Relaxed crystal structures

LiNb3O8 (P-421m), relaxed in r2SCAN:
{"group": "P-42_1m", "cell": {"a": 4.748, "c": 12.239}, "sites": [["Li", "2c", 0, 0.5, 0.1879], ["Nb", "2c", 0, 0.5, 0.4303], ["Nb", "2c", 0, 0.5, 0.6999], ["Nb", "2c", 0, 0.5, 0.9476], ["O", "4e", 0.2051, 0.7051, 0.0546], ["O", "4e", 0.2062, 0.7062, 0.3251], ["O", "4e", 0.1987, 0.6987, 0.5609], ["O", "4e", 0.1893, 0.6893, 0.8114]]}

Nb2O5 (P21/c), relaxed in r2SCAN:
{"group": "P2_1/c", "cell": {"a": 3.852, "b": 7.335, "c": 6.174, "beta": 90.32}, "sites": [["Nb", "4e", 0.0353, 0.1221, 0.2753], ["O", "2a", 0, 0, 0], ["O", "4e", 0.5025, 0.1528, 0.2978], ["O", "4e", 0.9962, 0.1408, 0.6086]]}
